Relaxed structures from a DFT study of interstitial Co in SiGe (F-43m)

They can include metastable forms and reference structures, such as a clean host or a free molecule. Learned potentials proposed many of the starting structures, and made any amorphous part.

A periodic cell (CoGe128Si128, charge +1, net moment 2 μB), relaxed in DD-r2SCAN (7.7% exact exchange):
257
Lattice="-11.0769 11.0769 11.0769 11.0769 -11.0769 11.0769 11.0769 11.0769 -11.0769" pbc="T T T"
Si 9.693 9.694 -9.694
Ge 8.311 8.312 -8.305
Si 12.459 9.692 -6.925
Si 9.691 12.46 -6.925
Ge 8.311 5.541 -5.534
Ge 13.846 5.538 -5.538
Ge 5.54 8.312 -5.534
Ge 11.077 8.306 -5.54
Ge 8.305 11.078 -5.54
Ge 5.537 13.846 -5.538
Si 4.152 4.153 -4.15
Si 9.693 4.152 -4.152
Si 15.23 4.154 -4.154
Si 6.921 6.922 -4.153
Si 12.459 6.921 -4.154
Si 4.151 9.694 -4.152
Si 9.684 9.685 -4.161
Si 6.92 12.46 -4.154
Si 4.153 15.23 -4.154
Ge 2.769 2.769 -2.766
Ge 8.307 2.77 -2.768
Ge 13.845 2.769 -2.769
Ge 5.538 5.538 -2.768
Ge 11.077 5.537 -2.768
Ge 2.769 8.308 -2.768
Ge 8.305 8.306 -2.768
Ge 13.846 8.304 -2.769
Ge 5.536 11.078 -2.768
Ge 11.068 11.069 -2.777
Ge 2.769 13.846 -2.769
Ge 8.303 13.847 -2.769
Si 4.153 1.385 -1.383
Si 9.692 1.385 -1.384
Si 15.23 1.386 -1.384
Si 1.384 4.154 -1.383
Si 6.923 4.154 -1.384
Si 12.461 4.153 -1.384
Si 4.153 6.923 -1.384
Si 9.691 6.921 -1.386
Si 15.229 6.92 -1.383
Si 1.384 9.692 -1.384
Si 6.92 9.692 -1.386
Si 12.449 9.688 -1.397
Si 9.687 12.449 -1.397
Si 4.152 12.462 -1.384
Si 1.385 15.231 -1.384
Si 6.919 15.23 -1.383
Ge 2.769 0 0
Ge 8.307 0.001 0
Ge 13.845 0.003 0
Ge 19.384 0.001 0
Ge -0.001 2.769 0
Ge 5.538 2.769 0
Ge 11.076 2.769 0
Ge 16.615 2.769 0
Ge 2.769 5.539 0
Ge 8.307 5.538 0
Ge 13.845 5.536 0
Ge 0 8.308 0
Ge 5.537 8.308 0
Ge 11.076 8.304 0.001
Ge 2.769 11.077 0
Ge 8.303 11.077 0.001
Ge 0.002 13.846 0
Ge 5.535 13.846 0
Ge 2.769 16.616 0
Ge 0 19.385 0
Si 4.153 -1.384 1.385
Si 9.691 -1.382 1.387
Si 15.229 -1.381 1.384
Si 1.384 1.385 1.383
Si 6.922 1.385 1.385
Si 12.461 1.386 1.385
Si 17.999 1.385 1.384
Si -1.385 4.154 1.385
Si 4.153 4.154 1.383
Si 9.692 4.154 1.384
Si 15.23 4.153 1.385
Si 1.385 6.923 1.385
Si 6.921 6.922 1.383
Si 12.462 6.92 1.384
Si -1.383 9.692 1.387
Si 4.153 9.692 1.384
Si 9.683 9.684 1.379
Si 1.385 12.462 1.385
Si 6.919 12.463 1.384
Si -1.382 15.23 1.384
Si 4.152 15.231 1.385
Si 1.384 18 1.384
Ge 2.769 -2.769 2.769
Ge 8.305 -2.767 2.769
Ge 13.846 -2.765 2.77
Ge 0 0.001 2.768
Ge 5.538 0 2.768
Ge 11.077 0.002 2.769
Ge 16.614 0.002 2.769
Ge -2.77 2.77 2.769
Ge 2.769 2.769 2.766
Ge 8.307 2.769 2.769
Ge 13.845 2.769 2.77
Ge 0 5.538 2.768
Ge 5.537 5.538 2.768
Ge 11.076 5.537 2.769
Ge 16.614 5.537 2.769
Ge -2.768 8.306 2.769
Ge 2.768 8.308 2.769
Ge 8.303 8.304 2.772
Ge 13.845 8.303 2.77
Ge 11.049 11.05 2.797
Ge 0.001 11.078 2.769
Ge 5.537 11.077 2.769
Ge -2.765 13.847 2.77
Ge 2.769 13.846 2.77
Ge 8.303 13.846 2.77
Ge 0.001 16.615 2.769
Ge 5.536 16.615 2.769
Si 9.684 -4.146 4.162
Si 15.224 -4.145 4.163
Si 6.921 -1.383 4.153
Si 12.459 -1.382 4.155
Si 17.998 -1.383 4.153
Si 4.152 1.386 4.151
Si 9.693 1.387 4.153
Si 15.23 1.385 4.154
Si 1.385 4.153 4.151
Si 6.923 4.156 4.152
Si 12.461 4.154 4.154
Si 17.998 4.152 4.153
Si -1.384 6.922 4.153
Si 4.155 6.924 4.152
Si 9.693 6.922 4.153
Si -4.147 9.685 4.162
Si 1.386 9.694 4.153
Si 6.921 9.694 4.153
Si 12.467 9.684 4.163
Si -1.383 12.46 4.155
Si 4.153 12.462 4.154
Si 9.683 12.468 4.163
Si -4.145 15.225 4.163
Si 1.384 15.23 4.154
Si -1.384 17.999 4.153
Si 4.151 17.999 4.153
Ge 8.305 -5.539 5.541
Ge 13.846 -5.538 5.543
Ge 5.54 -2.773 5.534
Ge 11.077 -2.767 5.541
Ge 2.769 0 5.534
Ge 8.311 -0.002 5.534
Ge 13.846 0.001 5.539
Ge -0.001 2.77 5.534
Ge 5.538 2.769 5.534
Ge 11.077 2.769 5.539
Ge -2.774 5.541 5.534
Ge 2.768 5.539 5.534
Ge 8.309 5.538 5.537
Ge 13.845 5.538 5.539
Ge -5.54 8.306 5.541
Ge -0.003 8.312 5.534
Ge 5.537 8.31 5.537
Ge 11.074 8.304 5.543
Ge -2.768 11.078 5.541
Ge 2.768 11.078 5.539
Ge 8.303 11.075 5.543
Ge -5.539 13.847 5.543
Ge 0 13.846 5.539
Ge 5.537 13.846 5.539
Si 9.691 -6.921 6.926
Si 6.921 -4.155 6.925
Si 12.459 -4.153 6.926
Si 4.147 -1.393 6.914
Si 9.693 -1.383 6.925
Si 1.372 1.373 6.919
Si 6.931 1.391 6.914
Si 12.461 1.385 6.923
Si -1.394 4.148 6.914
Si 4.165 4.166 6.919
Si 9.694 4.156 6.923
Si -4.155 6.922 6.925
Si 1.39 6.932 6.914
Si 6.93 6.931 6.916
Si 12.463 6.922 6.925
Si -6.922 9.692 6.926
Si -1.384 9.693 6.925
Si 4.155 9.695 6.923
Si 9.693 9.694 6.924
Si -4.154 12.46 6.926
Si 1.384 12.462 6.923
Si 6.921 12.464 6.925
Ge 8.307 -8.308 8.309
Ge 5.538 -5.54 8.308
Ge 11.077 -5.539 8.31
Ge 8.311 -2.773 8.306
Ge 5.565 -0.027 8.28
Ge 11.078 0 8.308
Ge 2.769 2.769 8.282
Ge 8.311 2.769 8.308
Ge -5.54 5.538 8.308
Ge 5.546 5.547 8.3
Ge 11.078 5.538 8.309
Ge -0.028 5.566 8.28
Ge -8.308 8.308 8.309
Ge -2.774 8.312 8.306
Ge 2.768 8.312 8.308
Ge 8.309 8.31 8.309
Ge -5.54 11.078 8.31
Ge 0 11.078 8.308
Ge 5.537 11.079 8.309
Si 9.692 -9.692 9.693
Si 6.922 -6.923 9.693
Si 9.693 -4.155 9.694
Si 6.931 -1.393 9.699
Si 4.181 1.357 9.664
Si 9.695 1.386 9.694
Si 1.356 4.182 9.664
Si 6.927 4.166 9.68
Si -6.924 6.923 9.693
Si -1.394 6.932 9.699
Si 4.165 6.928 9.68
Si 9.694 6.924 9.691
Si -9.692 9.692 9.693
Si -4.156 9.694 9.694
Si 1.385 9.696 9.694
Si 6.923 9.695 9.691
Ge 8.307 -5.539 11.077
Ge 5.538 -2.773 11.077
Ge 2.769 -0.026 11.077
Ge 8.311 0 11.077
Ge -0.027 2.769 11.077
Co 2.769 2.769 11.077
Ge 5.564 2.769 11.077
Ge -2.774 5.539 11.077
Ge 8.311 5.539 11.078
Ge 2.769 5.565 11.077
Ge -5.54 8.308 11.077
Ge -0.001 8.312 11.077
Ge 5.538 8.312 11.078
Si 6.923 -4.156 12.464
Si 4.166 -1.389 12.474
Si 1.356 1.357 12.49
Si 6.927 1.373 12.474
Si -1.39 4.166 12.474
Si 4.181 4.182 12.49
Si -4.157 6.924 12.464
Si 1.372 6.928 12.474
Si 6.931 6.932 12.455
Ge 5.546 -0.008 13.855
Ge 2.769 2.769 13.873
Ge -0.009 5.547 13.855
Ge 5.565 5.566 13.874
Si 4.155 -4.156 15.232
Si 4.165 1.373 15.236
Si -4.157 4.156 15.232
Si 1.372 4.166 15.236
Ge 2.768 0 16.62
Ge -0.001 2.769 16.62
Si 1.385 1.386 18.004
Ge 0 0 19.386

A periodic cell (CoGe128Si128, charge +1, net moment 2 μB), relaxed in r2SCAN:
257
Lattice="-11.0934 11.0934 11.0934 11.0934 -11.0934 11.0934 11.0934 11.0934 -11.0934" pbc="T T T"
Si 9.707 9.709 -9.709
Ge 8.323 8.325 -8.318
Si 15.25 6.932 -6.934
Si 12.477 9.706 -6.935
Si 9.705 12.479 -6.935
Ge 8.323 5.55 -5.542
Ge 13.865 5.546 -5.546
Ge 5.548 8.325 -5.543
Ge 11.093 8.318 -5.549
Ge 8.317 11.095 -5.549
Ge 5.545 13.868 -5.546
Si 4.158 4.16 -4.156
Si 9.707 4.159 -4.158
Si 15.252 4.16 -4.16
Si 6.931 6.933 -4.159
Si 12.477 6.931 -4.161
Si 4.158 9.709 -4.158
Si 9.698 9.7 -4.168
Si 6.931 12.479 -4.161
Si 4.159 15.254 -4.16
Ge 2.772 2.774 -2.77
Ge 8.319 2.774 -2.772
Ge 13.866 2.773 -2.774
Ge 5.546 5.547 -2.772
Ge 11.093 5.545 -2.772
Ge 16.639 5.545 -2.773
Ge 2.773 8.321 -2.772
Ge 8.318 8.319 -2.772
Ge 13.867 8.316 -2.773
Ge 5.544 11.095 -2.773
Ge 11.083 11.085 -2.782
Ge 2.772 13.868 -2.774
Ge 8.315 13.868 -2.773
Ge 5.544 16.641 -2.772
Si 4.158 1.388 -1.384
Si 9.705 1.387 -1.385
Si 15.253 1.388 -1.387
Si 1.386 4.161 -1.384
Si 6.933 4.16 -1.386
Si 12.479 4.159 -1.387
Si 4.159 6.934 -1.386
Si 9.705 6.932 -1.389
Si 15.252 6.93 -1.385
Si 1.386 9.707 -1.385
Si 6.93 9.707 -1.389
Si 12.467 9.703 -1.399
Si 4.157 12.481 -1.387
Si 9.702 12.468 -1.399
Si 1.386 15.254 -1.386
Si 6.928 15.253 -1.385
Ge 2.772 0 0
Ge 8.319 0.001 0.001
Ge 13.866 0.003 0
Ge 19.412 0.001 0
Ge -0.001 2.774 0
Ge 5.547 2.774 0.001
Ge 11.092 2.773 0
Ge 16.64 2.774 0
Ge 2.773 5.548 0.001
Ge 8.32 5.547 0.001
Ge 13.866 5.544 0
Ge 0 8.32 0.001
Ge 5.546 8.321 0
Ge 11.093 8.316 0.001
Ge 2.772 11.094 0.001
Ge 8.315 11.094 0.001
Ge 0.002 13.867 0.001
Ge 5.542 13.867 0
Ge 2.772 16.641 0
Ge -0.001 19.414 0
Si 4.158 -1.386 1.388
Si 9.705 -1.385 1.39
Si 15.251 -1.383 1.386
Si 1.386 1.387 1.386
Si 6.932 1.387 1.388
Si 12.479 1.388 1.387
Si 18.026 1.387 1.386
Si -1.387 4.16 1.387
Si 4.16 4.16 1.386
Si 9.706 4.16 1.387
Si 15.253 4.159 1.387
Si 1.387 6.934 1.387
Si 6.932 6.932 1.385
Si 12.481 6.93 1.385
Si -1.385 9.706 1.39
Si 4.159 9.706 1.386
Si 9.697 9.699 1.381
Si 1.386 12.48 1.388
Si 6.928 12.481 1.385
Si -1.385 15.253 1.386
Si 4.156 15.253 1.387
Si 1.385 18.027 1.386
Ge 2.772 -2.773 2.773
Ge 8.316 -2.771 2.773
Ge 13.866 -2.769 2.774
Ge -0.001 0.001 2.772
Ge 5.545 0 2.773
Ge 11.093 0.002 2.773
Ge 16.639 0.002 2.773
Ge -2.774 2.774 2.773
Ge 2.773 2.773 2.771
Ge 8.32 2.773 2.774
Ge 13.866 2.774 2.774
Ge 0 5.547 2.773
Ge 5.546 5.546 2.772
Ge 11.093 5.546 2.773
Ge 16.638 5.546 2.773
Ge -2.772 8.318 2.774
Ge 2.773 8.32 2.774
Ge 8.315 8.316 2.775
Ge 13.865 8.316 2.774
Ge 0 11.094 2.774
Ge 5.544 11.093 2.773
Ge 11.068 11.069 2.798
Ge -2.771 13.868 2.774
Ge 2.771 13.867 2.774
Ge 8.314 13.866 2.773
Ge -0.001 16.64 2.773
Ge 5.543 16.639 2.773
Si 9.697 -4.152 4.169
Si 15.246 -4.151 4.169
Si 6.93 -1.385 4.161
Si 12.477 -1.384 4.161
Si 18.024 -1.385 4.159
Si 4.158 1.388 4.158
Si 9.707 1.388 4.16
Si 15.252 1.388 4.16
Si 1.387 4.159 4.158
Si 6.933 4.161 4.159
Si 12.479 4.16 4.16
Si 18.024 4.159 4.159
Si -1.386 6.932 4.16
Si 4.161 6.933 4.158
Si 9.707 6.932 4.159
Si -4.154 9.699 4.169
Si 1.387 9.708 4.159
Si 6.931 9.707 4.158
Si 12.485 9.699 4.169
Si -1.387 12.478 4.161
Si 4.158 12.48 4.16
Si 9.697 12.486 4.168
Si -4.153 15.249 4.169
Si 1.385 15.253 4.161
Si -1.387 18.026 4.158
Ge 8.317 -5.548 5.549
Ge 5.548 -2.778 5.544
Ge 11.093 -2.771 5.55
Ge 2.773 0 5.544
Ge 8.323 -0.003 5.544
Ge 13.866 0.001 5.547
Ge -0.001 2.774 5.543
Ge 5.546 2.772 5.544
Ge 11.093 2.773 5.547
Ge -2.779 5.55 5.544
Ge 2.772 5.547 5.544
Ge 8.321 5.545 5.545
Ge 13.865 5.547 5.547
Ge -5.55 8.319 5.55
Ge -0.004 8.324 5.544
Ge 5.545 8.321 5.545
Ge -2.773 11.095 5.55
Ge 2.771 11.093 5.547
Ge -0.001 13.867 5.547
Ge 5.545 13.866 5.547
Ge 13.866 -5.546 5.551
Ge 11.09 8.316 5.55
Ge 8.314 11.091 5.55
Ge -5.548 13.869 5.551
Si 9.705 -6.932 6.936
Si 6.931 -4.161 6.936
Si 12.478 -4.159 6.936
Si 4.153 -1.395 6.926
Si 9.707 -1.385 6.936
Si 1.373 1.374 6.93
Si 6.94 1.392 6.927
Si 12.479 1.388 6.934
Si -1.396 4.155 6.926
Si 4.171 4.172 6.93
Si 9.707 4.162 6.933
Si -4.163 6.933 6.936
Si 1.391 6.941 6.926
Si 6.94 6.94 6.926
Si 12.48 6.933 6.935
Si -6.933 9.707 6.936
Si -1.387 9.708 6.936
Si 4.16 9.708 6.933
Si 9.707 9.708 6.934
Si -4.161 12.479 6.936
Si 1.385 12.48 6.933
Si 6.931 12.481 6.934
Ge 8.319 -8.321 8.32
Ge 11.093 -5.547 8.322
Ge 8.324 -2.777 8.319
Ge 5.57 -0.025 8.297
Ge 11.094 0.001 8.322
Ge 2.771 2.773 8.297
Ge 8.323 2.772 8.321
Ge 11.094 5.547 8.321
Ge -0.027 5.572 8.296
Ge 5.554 5.555 8.311
Ge -8.322 8.321 8.321
Ge -2.78 8.325 8.319
Ge 2.771 8.324 8.321
Ge 8.321 8.322 8.321
Ge -5.549 11.095 8.322
Ge -0.001 11.094 8.321
Ge 5.544 11.095 8.32
Si 9.705 -9.706 9.707
Si 6.933 -6.933 9.707
Si 9.708 -4.161 9.709
Si 6.941 -1.395 9.714
Si 4.183 1.362 9.684
Si 9.709 1.388 9.709
Si 1.36 4.185 9.683
Si 6.936 4.172 9.695
Si -6.935 6.934 9.708
Si -1.397 6.942 9.714
Si 4.171 6.937 9.695
Si 9.707 6.934 9.705
Si -9.708 9.707 9.707
Si -4.164 9.709 9.71
Si 1.386 9.71 9.708
Si 6.932 9.709 9.705
Ge 8.32 -5.547 11.094
Ge 5.546 -2.778 11.093
Ge 2.772 -0.025 11.094
Ge 8.323 0 11.094
Ge -0.026 2.774 11.094
Co 2.772 2.774 11.094
Ge 5.57 2.774 11.095
Ge -2.78 5.547 11.094
Ge 8.322 5.547 11.094
Ge 2.771 5.572 11.094
Ge -5.549 8.32 11.094
Ge -0.002 8.324 11.093
Ge 5.545 8.324 11.094
Si 6.934 -4.162 12.483
Si 4.172 -1.391 12.493
Si 1.361 1.363 12.505
Si 6.936 1.374 12.493
Si -1.393 4.173 12.493
Si 4.183 4.185 12.506
Si -4.164 6.934 12.483
Si 1.372 6.938 12.494
Si 6.94 6.942 12.475
Ge 5.554 -0.008 13.877
Ge 2.772 2.774 13.892
Ge -0.011 5.556 13.876
Ge 5.569 5.572 13.892
Si 4.161 -4.162 15.255
Si 4.171 1.375 15.258
Si -4.164 4.162 15.255
Si 1.372 4.173 15.258
Ge 2.771 0.001 16.645
Ge -0.002 2.772 16.644
Si 1.386 1.389 18.03
Ge -0.001 0.001 19.414

A periodic cell (CoGe128Si128, net moment 3 μB), relaxed in r2SCAN:
257
Lattice="-11.0934 11.0934 11.0934 11.0934 -11.0934 11.0934 11.0934 11.0934 -11.0934" pbc="T T T"
Si 9.705 9.707 -9.706
Ge 8.319 8.32 -8.32
Ge 8.319 13.84 -8.32
Si 9.705 6.933 -6.934
Si 6.933 9.707 -6.934
Si 6.917 15.238 -6.918
Ge 8.319 5.547 -5.547
Ge 13.865 5.547 -5.547
Ge 5.546 8.32 -5.546
Ge 11.091 8.321 -5.548
Ge 8.318 11.091 -5.544
Ge 5.525 13.846 -5.526
Si 9.706 4.16 -4.16
Si 15.252 4.161 -4.16
Si 6.933 6.933 -4.16
Si 12.476 6.934 -4.163
Si 4.159 9.705 -4.159
Si 9.705 9.706 -4.159
Si 6.933 12.471 -4.151
Si 4.15 15.254 -4.151
Ge 8.32 2.774 -2.772
Ge 13.866 2.775 -2.773
Ge 5.547 5.546 -2.774
Ge 11.092 5.547 -2.774
Ge 2.773 8.318 -2.773
Ge 8.319 8.319 -2.772
Ge 13.861 8.322 -2.778
Ge 5.544 11.089 -2.768
Ge 11.091 11.093 -2.773
Ge 2.768 13.865 -2.768
Ge 8.318 13.864 -2.771
Ge 5.544 16.638 -2.771
Ge 2.772 19.412 -2.773
Si 4.161 1.386 -1.387
Si 9.707 1.389 -1.383
Si 1.395 4.16 -1.395
Si 6.933 4.16 -1.386
Si 12.479 4.161 -1.387
Si 18.018 4.152 -1.394
Si 4.16 6.932 -1.387
Si 9.706 6.933 -1.386
Si 15.244 6.933 -1.395
Si 1.389 9.709 -1.389
Si 6.932 9.704 -1.383
Si 4.159 12.479 -1.385
Si 9.705 12.479 -1.386
Si 1.383 15.253 -1.383
Si 4.158 18.026 -1.386
Ge 8.32 0.001 0.001
Ge 13.866 0 0.002
Ge 0.02 2.753 -0.02
Ge 5.546 2.773 0
Ge 11.093 2.775 0.002
Ge 16.636 2.77 -0.003
Ge 2.775 5.545 -0.002
Ge 8.319 5.547 0.001
Ge 13.864 5.548 -0.002
Ge 0.003 8.323 -0.003
Ge 5.545 8.318 0.002
Ge 11.092 8.32 0
Ge 2.773 11.094 0.002
Ge 8.319 11.093 0.001
Ge -0.003 13.866 0.002
Ge 5.546 13.867 0
Ge 2.772 16.64 0.001
Ge -0.001 19.413 0
Si 9.706 -1.387 1.387
Si 15.252 -1.387 1.388
Si 1.395 1.378 1.387
Si 6.933 1.387 1.387
Si 12.479 1.386 1.388
Si 18.018 1.379 1.379
Si -1.372 4.145 1.372
Si 4.159 4.16 1.388
Si 9.706 4.161 1.388
Si 15.245 4.152 1.379
Si 1.394 6.941 1.379
Si 6.932 6.933 1.388
Si 12.479 6.933 1.388
Si -1.38 9.714 1.379
Si 4.16 9.708 1.388
Si 9.706 9.706 1.387
Si 1.387 12.481 1.388
Si 6.933 12.48 1.387
Si -1.388 15.253 1.388
Si 4.16 15.254 1.387
Si 1.386 18.026 1.387
Ge 2.773 -2.774 2.773
Ge 8.319 -2.774 2.774
Ge 13.865 -2.774 2.774
Ge 0.002 -0.002 2.772
Ge 5.547 -0.001 2.773
Ge 11.092 -0.001 2.774
Ge 16.637 -0.002 2.775
Ge 2.775 2.771 2.772
Ge 8.319 2.774 2.774
Ge 13.864 2.771 2.775
Co -2.774 5.547 2.774
Ge 0.026 5.547 2.774
Ge 5.546 5.547 2.774
Ge 11.092 5.547 2.774
Ge 16.613 5.547 2.774
Ge -2.774 8.346 2.774
Ge 2.775 8.322 2.775
Ge 8.319 8.32 2.774
Ge 0.002 11.095 2.775
Ge 5.547 11.094 2.774
Ge -2.774 13.867 2.774
Ge 2.773 13.868 2.774
Ge -0.001 16.64 2.774
Si 4.16 -4.16 4.16
Si 9.705 -4.161 4.16
Si 15.253 -4.16 4.16
Si 1.387 -1.387 4.16
Si 6.933 -1.387 4.16
Si 12.476 -1.39 4.161
Si -1.38 1.379 4.168
Si 4.16 1.386 4.16
Si 9.706 1.387 4.16
Si 15.244 1.378 4.16
Si 1.394 4.152 4.168
Si 6.932 4.161 4.16
Si 12.479 4.16 4.16
Si -1.372 6.949 4.176
Si 4.159 6.933 4.16
Si 9.706 6.933 4.16
Si -4.168 9.715 4.168
Si 1.395 9.716 4.16
Si 6.933 9.706 4.16
Si -1.388 12.48 4.16
Si 4.162 12.483 4.161
Si -4.16 15.253 4.16
Si 1.386 15.254 4.16
Ge 8.319 -5.547 5.547
Ge 13.867 -5.547 5.546
Ge 5.546 -2.774 5.547
Ge 11.091 -2.775 5.548
Ge 2.773 0 5.545
Ge 8.319 0.001 5.546
Ge 13.861 -0.005 5.549
Ge 5.545 2.775 5.545
Ge 11.092 2.773 5.547
Ge 2.775 5.548 5.549
Ge 8.319 5.547 5.547
Ge 13.864 5.545 5.549
Ge 5.546 8.32 5.547
Ge 11.093 8.318 5.545
Ge -2.772 11.095 5.549
Ge 2.777 11.098 5.549
Ge 8.32 11.093 5.546
Ge -5.546 13.866 5.545
Ge -0.001 13.867 5.547
Ge 5.548 13.869 5.548
Ge 0.003 2.77 5.55
Ge -2.774 5.547 5.573
Ge -5.551 8.323 5.55
Ge 0.02 8.341 5.568
Si 9.705 -6.933 6.934
Si 6.933 -4.161 6.934
Si 12.48 -4.161 6.933
Si 4.159 -1.386 6.932
Si 9.705 -1.386 6.933
Si 1.389 1.384 6.937
Si 6.932 1.389 6.931
Si 12.478 1.386 6.934
Si -1.38 4.152 6.942
Si 4.16 4.161 6.935
Si 9.706 4.16 6.933
Si -4.168 6.941 6.942
Si 1.395 6.933 6.943
Si 6.933 6.933 6.933
Si 12.479 6.932 6.935
Si -6.937 9.709 6.936
Si -1.388 9.716 6.943
Si 4.161 9.707 6.934
Si 9.707 9.704 6.931
Si -4.16 12.481 6.935
Si 1.386 12.481 6.934
Si 6.933 12.479 6.933
Si -6.931 15.253 6.931
Ge 5.544 -5.545 8.318
Ge 11.095 -5.548 8.318
Ge 8.318 -2.771 8.318
Ge 5.544 0.005 8.316
Ge 11.091 0 8.32
Ge 2.773 2.775 8.321
Ge 8.319 2.774 8.32
Ge 0.002 5.548 8.322
Ge 5.547 5.547 8.321
Ge 11.092 5.546 8.321
Ge -2.772 8.322 8.322
Ge 2.777 8.322 8.325
Ge 8.32 8.319 8.32
Ge -5.546 11.094 8.321
Ge 0.001 11.098 8.325
Ge 5.548 11.093 8.32
Ge 11.095 11.089 8.316
Ge -8.316 13.865 8.316
Si 9.714 -4.153 9.699
Si 1.385 -1.386 9.707
Si 6.933 -1.378 9.698
Si 4.159 1.388 9.707
Si 9.705 1.387 9.706
Si -4.16 4.16 9.707
Si 1.387 4.161 9.708
Si 6.933 4.16 9.707
Si -1.388 6.933 9.707
Si 4.162 6.934 9.71
Si 9.706 6.933 9.707
Si -9.707 9.705 9.707
Si -4.16 9.708 9.708
Si 1.386 9.707 9.708
Si 6.933 9.706 9.706
Si 4.156 12.477 9.704
Si 9.705 12.471 9.698
Ge 8.319 -5.547 11.067
Ge 5.525 -2.753 11.073
Ge 2.768 0.005 11.092
Ge 8.318 0.002 11.091
Ge -0.003 2.775 11.093
Ge 5.546 2.773 11.094
Ge -2.774 5.547 11.094
Ge 2.773 5.547 11.095
Ge 8.319 5.547 11.094
Ge -5.546 8.318 11.093
Ge -0.001 8.32 11.094
Ge 5.548 8.321 11.096
Ge -8.316 11.089 11.092
Ge 8.321 11.091 11.091
Si 6.917 -4.145 12.465
Si 4.15 -1.378 12.481
Si 1.383 1.389 12.48
Si 6.933 1.386 12.481
Si -1.388 4.161 12.48
Si 4.16 4.16 12.481
Si -4.16 6.933 12.48
Si 1.386 6.933 12.481
Si 6.933 6.933 12.481
Si -6.931 9.704 12.48
Ge 2.771 -2.771 13.865
Ge -0.002 0.001 13.867
Ge 5.544 0.002 13.865
Ge -2.774 2.774 13.867
Ge 2.772 2.774 13.867
Ge -5.547 5.547 13.867
Ge -0.001 5.547 13.867
Ge 5.546 5.547 13.867
Si 4.151 -4.153 15.261
Si 1.385 -1.386 15.253
Si -1.388 1.387 15.253
Si 4.158 1.387 15.253
Si -4.16 4.161 15.254
Si 1.386 4.16 15.253
Ge 2.772 0 16.639
Ge -0.001 2.773 16.64
Si 1.386 1.386 18.026
Ge -2.772 2.771 19.412
